Relaxed surfaces of CaB2O4 (Pccn)

Miller indices refer to the conventional cell with roughly a = 8.4 Å, b = 13.8 Å, c = 5.0 Å. A slab's termination, or an adsorbate's site, needn't be the most stable one. Unless it was free, the lattice is the bulk crystal's, which may come from another functional.

A (010) slab (16 B, 8 Ca and 32 O atoms), relaxed in r2SCAN:
56
Lattice="5.0076 0 0 0 8.3631 0 0 0 27.0738" pbc="T T F"
O 0.651 0.953 7.578
O 3.154 3.229 7.578
Ca 3.105 0.998 8.18
Ca 0.601 3.184 8.18
B 3.132 4.446 8.164
B 0.628 8.099 8.164
O 1.935 5.023 8.522
O 4.301 5.098 8.479
O 1.797 7.446 8.479
O 4.439 7.522 8.522
B 1.859 6.238 9.34
B 4.363 6.306 9.34
O 1.898 2.02 10.022
O 4.401 2.161 10.022
O 0.608 6.202 10.167
O 3.112 6.342 10.167
B 0.646 2.052 10.842
B 3.15 2.13 10.842
O 0.569 0.843 11.657
O 3.21 0.926 11.704
O 0.707 3.256 11.704
O 3.072 3.339 11.657
B 4.379 0.296 12.026
B 1.876 3.886 12.026
Ca 4.402 5.168 12.046
Ca 1.898 7.377 12.046
O 1.855 5.087 12.663
O 4.358 7.458 12.663
O 4.358 5.087 14.411
O 1.855 7.458 14.411
B 1.876 0.296 15.047
B 4.379 3.886 15.047
Ca 1.898 5.168 15.028
Ca 4.402 7.377 15.028
O 3.072 0.843 15.417
O 0.707 0.926 15.37
O 0.569 3.339 15.417
O 3.21 3.256 15.37
B 0.646 2.13 16.232
B 3.15 2.052 16.232
O 3.112 6.202 16.907
O 0.608 6.342 16.907
O 4.401 2.02 17.052
O 1.898 2.161 17.052
B 4.363 6.238 17.734
B 1.859 6.306 17.734
O 4.439 5.023 18.552
O 1.797 5.098 18.595
O 4.301 7.446 18.595
O 1.935 7.522 18.552
Ca 0.601 0.998 18.894
Ca 3.105 3.184 18.894
B 0.628 4.446 18.91
B 3.132 8.099 18.91
O 3.154 0.953 19.496
O 0.651 3.229 19.496
